Relaxed structures from a DFT study of the aqueous cleavage of the Si-O bond of Si(OSi(OH)3)2(OH)-OSi(OH)3 (a cluster model of SiO2) by HF; 3 further explicit waters

They can include metastable forms and fragments. Learned potentials proposed many of the starting structures.

The reactants' complex (1 F, 17 H, 16 O and 4 Si atoms, singlet), relaxed in B3LYP-D4 in a continuum of water:
38
pbc="F F F"
O 0.742 2.833 3.038
Si 0.577 1.509 2.106
O 1.952 1.501 1.216
O 0.395 0.194 3.048
O -0.707 1.637 1.107
Si -1.565 1.133 -0.169
O -2.653 2.302 -0.473
O -2.315 -0.265 0.201
Si -2.226 -1.682 0.99
O -0.772 -1.884 1.694
O -3.395 -1.615 2.121
O -2.425 -2.926 -0.065
O -0.608 0.89 -1.453
Si 0.742 0.208 -2.085
O 1.478 1.288 -3.046
O 1.73 -0.203 -0.834
O 0.383 -1.068 -3.018
F 1.579 3.808 -2.127
O 2.687 3.806 0.004
O 1.287 -2.63 0.196
O -0.322 -3.39 -1.824
H 0.096 3.002 3.74
H 1.976 0.857 0.457
H -0.032 -0.601 2.648
H -3.248 2.219 -1.232
H 0.013 -2.211 1.166
H -3.537 -2.375 2.705
H -3.272 -3.017 -0.531
H 1.519 2.226 -2.752
H 1.646 -1.111 -0.433
H 0.096 -1.925 -2.611
H 0.86 -3.115 -0.553
H 2.386 4.542 0.562
H 2.441 2.977 0.494
H 2.04 3.82 -1.202
H 1.987 -3.201 0.547
H -0.388 -4.208 -2.34
H -1.147 -3.325 -1.292

The products' complex (1 F, 17 H, 16 O and 4 Si atoms, singlet), relaxed in B3LYP-D4 in a continuum of water:
38
pbc="F F F"
O 0.807 2.31 3.456
Si 0.996 1.416 2.108
O 2.207 2.001 1.203
O 1.266 -0.084 2.704
O -0.363 1.402 1.196
Si -1.647 0.778 0.461
O -1.704 1.179 -1.105
O -1.735 -0.824 0.607
Si -0.981 -2.242 0.94
O 0.635 -2.012 0.831
O -1.38 -2.786 2.405
O -1.401 -3.336 -0.205
O 1.209 -1.506 -4.234
Si 0.298 -1.455 -2.875
O -0.99 -0.489 -3.144
O 1.119 -0.928 -1.551
O -0.08 -3.018 -2.622
F -2.949 1.376 1.185
O -0.717 -1.131 4.393
O -0.295 3.234 -2.002
O 1.866 1.634 -1.433
H 0.758 3.275 3.381
H 2.145 1.892 0.216
H 1.223 -0.835 2.066
H -1.241 2.005 -1.425
H 0.952 -1.625 -0.031
H -1.176 -2.215 3.2
H -2.335 -3.56 -0.341
H -1.313 0.078 -2.405
H 1.391 0.031 -1.504
H -0.578 -3.242 -1.804
H 1.367 -0.68 -4.714
H -0.383 -1.565 5.194
H 0.067 -0.707 3.981
H -0.329 4.062 -1.496
H -0.483 3.483 -2.921
H 2.627 1.832 -2.001
H 1.146 2.249 -1.715

An intermediate (1 F, 17 H, 16 O and 4 Si atoms, singlet), relaxed in B3LYP-D4 in a continuum of water:
38
pbc="F F F"
O 0.967 -2.843 -0.537
Si 0.447 -1.451 -1.198
O 0.116 -1.766 -2.778
O 1.604 -0.278 -1.193
O -0.931 -0.88 -0.58
Si -1.43 -0.064 0.793
O -2.695 -0.607 1.73
O -0.285 -0.866 1.795
Si 0.643 -1.543 2.869
O 1.899 -0.509 3.133
O 1.163 -2.954 2.18
O -0.008 -1.833 4.343
O -0.77 1.446 1.031
Si 0.617 2.254 1.19
O 0.785 3.378 0.019
O 1.921 1.249 1.071
O 0.562 3 2.645
F -2.665 0.739 -0.262
O -1.877 1.553 -2.529
O 0.669 2.031 -2.383
O -1.936 -0.485 -4.038
H 1.081 -2.928 0.439
H 0.778 -2.208 -3.33
H 1.832 0.183 -0.347
H -3.563 -0.32 1.413
H 2.592 -0.709 3.78
H 1.799 -3.521 2.641
H -0.677 -2.528 4.432
H 0.783 3.039 -0.906
H 2.061 0.63 1.828
H 1.309 3.557 2.91
H -2.184 1.254 -1.613
H -1.956 0.728 -3.157
H -0.883 1.772 -2.474
H 1.089 2.335 -3.202
H 1.115 1.187 -2.13
H -2.751 -1.004 -3.945
H -1.22 -1.04 -3.642
